Relaxed point defects in Al2Si2O7 (C2/c)

Each is one defect in a periodic cell, named by the atoms that it adds and removes. Nearby atoms may have rearranged, and its site needn't be the most stable one. Unless it was free, the lattice is the bulk crystal's, which may come from another functional.

One interstitial Fe atom (Al16FeO56Si16, charge +3, atomic moments summing to 4.8 μB), loosely relaxed in r2SCAN:
89
Lattice="-0.0106 -3.828 -8.7464 -6.9103 -7.656 0.0002 -10.3654 3.828 0.0003" pbc="T T T"
Al -4.773 -7.089 -8.584
Al -11.64 -7.043 -8.613
Al -1.302 -3.257 -8.464
O -12.789 -8.136 -7.959
O -13.433 -3.052 -7.952
O -9.976 -6.924 -7.885
O -5.791 -8.27 -7.818
O -16.905 -7.005 -7.759
O -9.125 -4.401 -7.759
O -2.507 -4.298 -7.782
O -6.35 -3.072 -7.824
O -12.314 -5.553 -7.588
O -5.455 -5.607 -7.608
O -8.792 -9.36 -7.519
O -8.923 -1.726 -7.438
Si -5.704 -1.755 -7.054
Si -2.483 -5.669 -6.987
Si -16.178 -5.775 -6.933
Si -9.279 -5.815 -6.926
O -7.774 -6.283 -6.576
Fe -7.77 -3.258 -6.585
O -11.348 -2.283 -6.594
O -4.246 -2.166 -6.556
O -14.675 -6.236 -6.533
Si -6.269 -5.839 -6.206
Si -13.17 -5.739 -6.178
Si -9.897 -1.823 -6.1
Si -2.744 -1.796 -6.12
O -6.674 -1.695 -5.72
O -3.318 -5.563 -5.564
O -6.689 -9.419 -5.53
O -10.103 -5.561 -5.545
O -13.161 -4.378 -5.35
O -6.406 -4.402 -5.411
O -9.61 -8.117 -5.261
O -12.45 -6.95 -5.313
O -9.175 -3.105 -5.344
O -5.585 -6.941 -5.231
O -2.2 -3.052 -5.186
O -9.818 -0.574 -5.141
Al -10.794 -7.047 -4.554
Al -14.244 -3.287 -4.565
Al -10.875 0.633 -4.531
Al -6.47 -0.604 -4.283
Al -6.434 -8.269 -4.157
Al -9.834 -4.37 -4.165
Al -3.081 -4.386 -4.199
Al -6.393 -3.801 -3.724
O -15.121 -4.576 -3.495
O -8.16 -4.617 -3.464
O -4.481 -3.33 -3.547
O -4.752 -0.748 -3.531
O -10.807 -3.159 -3.368
O -11.787 -0.64 -3.396
O -7.483 0.51 -3.398
O -7.52 -7.201 -3.322
O -10.592 -5.845 -3.2
O -7.041 -2.169 -3.232
O -14.067 -2.064 -3.211
O -10.57 1.739 -3.144
Si -14.445 -5.771 -2.585
Si -4.18 -1.964 -2.606
Si -10.992 -1.822 -2.578
Si -7.613 -5.847 -2.539
O -6.054 -5.136 -2.397
O -2.619 -1.887 -2.167
O -12.981 -5.233 -2.145
O -9.465 -1.257 -2.031
Si -7.912 -1.973 -1.852
Si -11.47 -5.732 -1.796
Si -4.552 -5.728 -1.817
Si -11.416 1.866 -1.748
O -5.057 -2.103 -1.225
O -11.828 -2.001 -1.18
O -8.53 1.702 -1.231
O -8.362 -5.926 -1.11
O -3.831 -4.517 -0.967
O -8.024 -3.31 -1.028
O -15.137 -3.225 -1.005
O -4.568 0.52 -1.042
O -10.739 -4.557 -0.894
O -7.366 -0.734 -0.945
O -0.474 -0.76 -0.812
O -11.093 0.503 -0.824
Al -9.139 0.082 -0.689
Al -9.07 -4.423 -0.184
Al -12.515 -0.54 -0.18
Al -5.692 -0.534 -0.227
Al -9.098 3.193 -0.133

One interstitial Fe atom (Al32FeO112Si32, charge +1, atomic moments summing to 3 μB), relaxed in r2SCAN:
177
Lattice="-3.4657 7.656 -8.7463 -3.4657 -7.656 -8.7463 -13.8205 0 0.0004" pbc="T T T"
O -16.181 -0.601 -16.573
O -9.273 -0.602 -16.568
O -20.375 0.692 -16.568
O -13.457 0.691 -16.571
O -18.157 1.385 -15.303
O -11.246 1.399 -15.304
Si -13.206 -1.934 -14.911
Si -6.296 -1.927 -14.913
Si -16.661 1.88 -14.917
Si -9.753 1.892 -14.906
O -10.133 -1.77 -14.285
O -17.052 -1.75 -14.288
O -13.586 2.062 -14.29
O -6.675 2.053 -14.279
O -13.22 -0.602 -14.041
O -6.312 -0.602 -14.036
O -15.938 0.692 -14.039
O -9.036 0.691 -14.038
Al -10.821 -3.254 -13.309
Al -17.736 -3.22 -13.291
Al -14.269 0.577 -13.311
Al -7.373 0.566 -13.301
Al -16.846 -0.555 -12.927
Al -9.946 -0.562 -12.928
Al -6.49 3.236 -12.904
Al -13.387 3.263 -12.929
O -18.634 -4.504 -12.204
O -11.726 -4.514 -12.198
O -14.433 -3.216 -12.182
O -7.535 -3.214 -12.192
O -15.18 -0.678 -12.192
O -8.28 -0.683 -12.194
O -17.896 0.611 -12.181
O -10.995 0.604 -12.175
O -18.637 3.137 -12.183
O -11.726 3.142 -12.183
O -14.444 4.444 -12.202
O -7.53 4.432 -12.191
O -14.081 1.785 -11.95
O -17.541 -2.034 -11.932
O -10.632 -2.05 -11.945
O -7.176 1.767 -11.936
Si -14.456 -1.878 -11.33
Si -7.563 -1.881 -11.326
Si -17.915 1.939 -11.312
Si -11.01 1.94 -11.315
O -16.425 -5.208 -10.932
O -9.51 -5.221 -10.944
O -12.971 -1.38 -10.913
O -6.07 -1.385 -10.921
O -16.423 2.448 -10.928
O -9.517 2.436 -10.918
Si -14.932 -5.717 -10.549
Si -8.017 -5.717 -10.547
Si -11.477 -1.888 -10.536
Si -4.578 -1.879 -10.527
Si -8.024 1.939 -10.523
Si -14.925 1.958 -10.542
Si -11.465 5.776 -10.537
Si -4.572 5.778 -10.531
O -11.85 -5.888 -9.926
O -4.946 -5.871 -9.911
O -8.418 -2.053 -9.92
O -15.306 -2.048 -9.911
O -11.862 1.774 -9.901
O -4.942 1.78 -9.904
O -15.308 5.622 -9.93
O -8.396 5.606 -9.917
O -14.209 -4.519 -9.678
O -7.301 -4.515 -9.679
O -11.496 -3.223 -9.671
O -4.583 -3.212 -9.66
O -3.854 -0.674 -9.659
O -14.938 0.616 -9.683
O -8.037 0.604 -9.659
O -7.3 3.142 -9.664
O -14.214 3.152 -9.657
O -11.493 4.443 -9.67
O -4.594 4.44 -9.679
O -10.777 -0.697 -9.634
Al -12.535 -4.419 -8.958
Al -16.005 -0.563 -8.98
Al -5.639 -4.393 -8.932
Al -9.091 -0.569 -8.932
Al -12.542 3.273 -8.937
Al -5.638 3.268 -8.928
Al -16.003 7.101 -8.935
Al -9.082 7.094 -8.934
Al -11.655 -7.09 -8.56
Al -4.758 -7.079 -8.551
Al -15.12 -3.293 -8.588
Al -8.216 -3.266 -8.572
Al -15.113 4.436 -8.571
Al -8.207 4.402 -8.554
Al -11.655 0.575 -8.542
Al -4.755 0.579 -8.546
O -16.246 3.307 -7.878
O -16.166 -4.436 -7.805
O -9.263 -4.432 -7.825
O -13.451 -3.147 -7.842
O -6.557 -3.143 -7.83
O -5.78 -0.611 -7.802
O -16.879 0.732 -7.829
O -9.995 0.688 -7.815
O -9.261 3.226 -7.824
O -13.456 4.517 -7.808
O -6.539 4.52 -7.818
O -12.721 -0.599 -7.736
O -12.351 -5.603 -7.583
O -5.441 -5.594 -7.572
O -15.881 -1.821 -7.582
O -8.87 -1.768 -7.577
O -12.331 2.077 -7.562
O -5.434 2.059 -7.568
O -15.797 5.906 -7.574
O -8.896 5.886 -7.578
Si -9.274 -5.764 -6.956
Si -12.659 -2.019 -6.967
Si -5.859 -1.949 -6.95
Si -9.271 1.895 -6.957
Si -16.253 2.006 -6.988
Si -5.821 5.722 -6.951
Si -16.187 -5.776 -6.944
Si -12.732 5.729 -6.949
O -11.177 -2.494 -6.595
Fe -14.69 -0.361 -6.558
O -7.78 1.395 -6.558
O -14.691 1.637 -6.56
O -11.239 5.231 -6.555
O -4.324 5.231 -6.56
O -4.384 -2.492 -6.52
Si -9.703 -1.949 -6.166
Si -6.289 1.895 -6.158
Si -2.902 -2.019 -6.148
Si -13.129 2.007 -6.128
O -3.228 2.075 -5.553
O -13.5 -1.821 -5.533
O -6.692 -1.767 -5.54
O -10.126 2.059 -5.548
O -2.838 -0.6 -5.377
O -13.215 -4.435 -5.31
O -6.298 -4.432 -5.29
O -9.004 -3.143 -5.285
O -2.111 -3.148 -5.275
O -9.783 -0.612 -5.313
O -12.502 0.733 -5.286
O -5.564 0.689 -5.3
O -6.3 3.226 -5.292
O -9.023 4.519 -5.297
O -2.107 4.516 -5.308
O -13.137 3.307 -5.238
Al -10.806 0.579 -4.569
Al -3.904 0.574 -4.572
Al -14.262 -3.293 -4.528
Al -7.345 -3.266 -4.544
Al -6.47 -0.568 -4.185
Al -9.924 3.268 -4.187
Al -3.02 3.273 -4.179
Al -13.378 -0.563 -4.135
O -11.708 -0.674 -3.456
O -4.784 -0.698 -3.482
O -7.524 0.605 -3.457
O -14.443 0.618 -3.432
O -7.144 -2.053 -3.196
O -14.079 -2.047 -3.205
O -10.619 1.779 -3.211
O -3.699 1.773 -3.214
Si -10.985 -1.878 -2.589
Si -4.085 -1.889 -2.58
Si -7.537 1.939 -2.593
Si -14.456 1.959 -2.572
O -9.492 -1.384 -2.196
O -2.592 -1.379 -2.2
O -7.283 -0.682 -0.922
O -0.382 -0.678 -0.924
O -11.486 0.611 -0.933
O -4.567 0.603 -0.941
